Relaxed structures from a DFT study of the reaction I* + H* → HI(g) (recombinative desorption) at two bonded surface atoms (Si-I and Si-H) on otherwise H-covered Si(110)

They can include metastable forms and reference structures, such as a clean host or a free molecule. Learned potentials proposed many of the starting structures, and made any amorphous part.

A slab (H23ISi60), relaxed in r2SCAN+rVV10 with the first 24 atoms held:
84
Lattice="11.5311 0 0 0 10.8716 0 0 0 27.5" pbc="T T F"
H 0 0.499 6
H 3.844 0.499 6
H 7.687 0.499 6
H 1.922 3.578 6
H 5.766 3.578 6
H 9.609 3.578 6
H 0 5.934 6
H 3.844 5.934 6
H 7.687 5.934 6
H 1.922 9.014 6
H 5.766 9.014 6
H 9.609 9.014 6
Si 0 1.359 7.217
Si 3.844 1.359 7.217
Si 7.687 1.359 7.217
Si 1.922 2.718 7.217
Si 5.766 2.718 7.217
Si 9.609 2.718 7.217
Si 0 6.795 7.217
Si 3.844 6.795 7.217
Si 7.687 6.795 7.217
Si 1.922 8.154 7.217
Si 5.766 8.154 7.217
Si 9.609 8.154 7.217
Si 0 0 9.129
Si 3.846 0.001 9.129
Si 7.685 0.001 9.129
Si 1.924 4.079 9.128
Si 5.765 4.077 9.137
Si 9.607 4.079 9.128
Si 0 5.431 9.126
Si 3.844 5.435 9.131
Si 7.686 5.435 9.131
Si 1.923 9.514 9.128
Si 5.765 9.512 9.131
Si 9.608 9.514 9.129
Si -0.001 1.373 11.039
Si 3.845 1.364 11.045
Si 7.685 1.364 11.045
Si 1.924 2.725 11.048
Si 9.606 2.725 11.048
Si -0.001 6.785 11.044
Si 1.918 8.145 11.04
Si 5.765 8.147 11.048
Si 9.611 8.145 11.04
Si 5.765 2.725 11.069
Si 3.844 6.789 11.054
Si 7.686 6.788 11.054
Si 1.907 9.518 12.943
Si 9.622 9.517 12.944
Si 3.838 10.854 12.943
Si 7.692 10.854 12.943
Si -0.001 0.016 12.952
Si 1.922 4.077 12.975
Si 5.765 4.092 13.005
Si 9.608 4.077 12.975
Si -0.001 5.437 12.973
Si 3.836 5.445 12.99
Si 7.693 5.445 12.99
Si 5.765 9.502 12.967
Si 3.823 1.328 14.861
Si 7.707 1.329 14.861
Si -0.001 1.365 14.876
Si 5.765 2.628 14.856
Si 1.924 2.705 14.882
Si 9.605 2.705 14.882
Si -0.001 6.819 14.873
Si 3.822 6.836 14.887
Si 7.707 6.835 14.887
Si 1.908 8.177 14.862
Si 5.765 8.151 14.892
Si 9.621 8.177 14.862
H 3.846 0.463 16.078
H 7.684 0.463 16.078
H 11.53 0.481 16.081
H 1.938 3.569 16.1
H 9.591 3.569 16.101
H 0 5.955 16.093
H 3.762 5.986 16.109
H 7.766 5.984 16.108
H 5.765 9.042 16.092
H 1.898 9.059 16.069
H 9.631 9.059 16.069
I 5.764 3.751 17.079

A slab (H22Si60), relaxed in r2SCAN+rVV10 with the first 24 atoms held:
82
Lattice="11.5311 0 0 0 10.8716 0 0 0 27.5" pbc="T T F"
H 0 0.499 6
H 3.844 0.499 6
H 7.687 0.499 6
H 1.922 3.578 6
H 5.766 3.578 6
H 9.609 3.578 6
H 0 5.934 6
H 3.844 5.934 6
H 7.687 5.934 6
H 1.922 9.014 6
H 5.766 9.014 6
H 9.609 9.014 6
Si 0 1.359 7.217
Si 3.844 1.359 7.217
Si 7.687 1.359 7.217
Si 1.922 2.718 7.217
Si 5.766 2.718 7.217
Si 9.609 2.718 7.217
Si 0 6.795 7.217
Si 3.844 6.795 7.217
Si 7.687 6.795 7.217
Si 1.922 8.154 7.217
Si 5.766 8.154 7.217
Si 9.609 8.154 7.217
Si 0 0.001 9.129
Si 3.845 0.003 9.132
Si 7.685 0.003 9.132
Si 1.924 4.074 9.131
Si 5.764 4.074 9.133
Si 9.608 4.076 9.129
Si 0.001 5.43 9.126
Si 3.844 5.433 9.13
Si 7.686 5.433 9.129
Si 1.923 9.516 9.129
Si 5.765 9.515 9.13
Si 9.608 9.519 9.126
Si 0 1.359 11.049
Si 9.609 2.718 11.05
Si 3.843 6.796 11.046
Si 7.69 6.799 11.042
Si 11.528 6.794 11.038
Si 1.919 8.15 11.042
Si 5.766 8.153 11.046
Si 9.612 8.155 11.038
Si 3.846 1.356 11.063
Si 7.686 1.362 11.053
Si 1.923 2.716 11.053
Si 5.763 2.721 11.063
Si 1.909 4.09 12.961
Si 5.764 4.111 12.977
Si 9.604 4.08 12.967
Si 3.832 5.446 12.972
Si 11.521 5.446 12.962
Si 7.693 5.453 12.968
Si 1.915 9.496 12.968
Si 5.777 9.503 12.972
Si 9.619 9.502 12.962
Si 3.845 10.837 12.975
Si 0.004 10.869 12.966
Si 7.699 10.859 12.961
Si 3.842 1.43 14.788
Si 5.769 2.657 14.801
Si 0 1.368 14.875
Si 7.694 1.355 14.872
Si 1.912 2.723 14.872
Si 9.608 2.71 14.875
Si 3.842 6.806 14.887
Si 7.691 6.806 14.887
Si 11.528 6.8 14.882
Si 1.917 8.143 14.887
Si 5.767 8.143 14.886
Si 9.612 8.149 14.882
H 0.002 0.499 16.091
H 7.681 0.491 16.09
H 1.928 3.587 16.09
H 9.607 3.578 16.092
H 3.846 5.92 16.091
H 7.694 5.919 16.091
H 11.523 5.915 16.087
H 1.914 9.031 16.09
H 5.762 9.029 16.091
H 9.617 9.034 16.087

A slab (H22Si60), relaxed in r2SCAN+rVV10 with the first 24 atoms held:
82
Lattice="11.5311 0 0 0 10.8716 0 0 0 27.5" pbc="T T F"
H 0 0.499 6
H 3.844 0.499 6
H 7.687 0.499 6
H 1.922 3.578 6
H 5.766 3.578 6
H 9.609 3.578 6
H 0 5.934 6
H 3.844 5.934 6
H 7.687 5.934 6
H 1.922 9.014 6
H 5.766 9.014 6
H 9.609 9.014 6
Si 0 1.359 7.217
Si 3.844 1.359 7.217
Si 7.687 1.359 7.217
Si 1.922 2.718 7.217
Si 5.766 2.718 7.217
Si 9.609 2.718 7.217
Si 0 6.795 7.217
Si 3.844 6.795 7.217
Si 7.687 6.795 7.217
Si 1.922 8.154 7.217
Si 5.766 8.154 7.217
Si 9.609 8.154 7.217
Si 7.685 0.006 9.13
Si 1.925 4.08 9.123
Si 5.767 4.073 9.137
Si 9.61 4.077 9.129
Si 0.001 5.435 9.128
Si 3.849 5.434 9.13
Si 7.688 5.432 9.13
Si 1.92 9.514 9.13
Si 5.77 9.513 9.129
Si 9.601 9.513 9.131
Si 3.844 10.865 9.129
Si 11.527 10.869 9.13
Si 3.852 1.371 11.046
Si 7.683 1.363 11.049
Si 11.527 1.364 11.043
Si 1.92 2.721 11.039
Si 3.853 6.796 11.046
Si 11.527 6.808 11.036
Si 5.777 8.146 11.041
Si 1.928 8.153 11.047
Si 5.767 2.734 11.078
Si 9.604 2.724 11.05
Si 7.684 6.772 11.062
Si 9.601 8.152 11.051
Si 1.897 4.131 12.919
Si 0.008 0.004 12.959
Si 7.704 0.016 12.972
Si 9.597 4.076 12.976
Si 3.842 5.446 12.971
Si 7.655 5.411 12.996
Si 11.497 5.462 12.956
Si 1.916 9.51 12.97
Si 5.807 9.496 12.961
Si 9.613 9.516 12.968
Si 3.872 10.821 12.968
Si 5.718 4.029 13.052
Si 4.044 1.728 14.451
Si 1.968 2.741 14.81
Si 0.046 1.378 14.861
Si 7.658 1.404 14.86
Si 9.628 2.694 14.877
Si 3.838 6.807 14.885
Si 7.685 6.796 14.895
Si 11.523 6.81 14.879
Si 1.918 8.148 14.881
Si 5.766 8.142 14.881
Si 9.602 8.151 14.88
Si 5.851 2.909 15.183
H 2.051 3.595 16.032
H 0.085 0.517 16.081
H 7.71 0.511 16.061
H 9.637 3.575 16.086
H 3.832 5.938 16.099
H 7.701 5.943 16.121
H 11.528 5.922 16.081
H 1.919 9.039 16.083
H 5.754 9.044 16.075
H 9.6 9.026 16.091
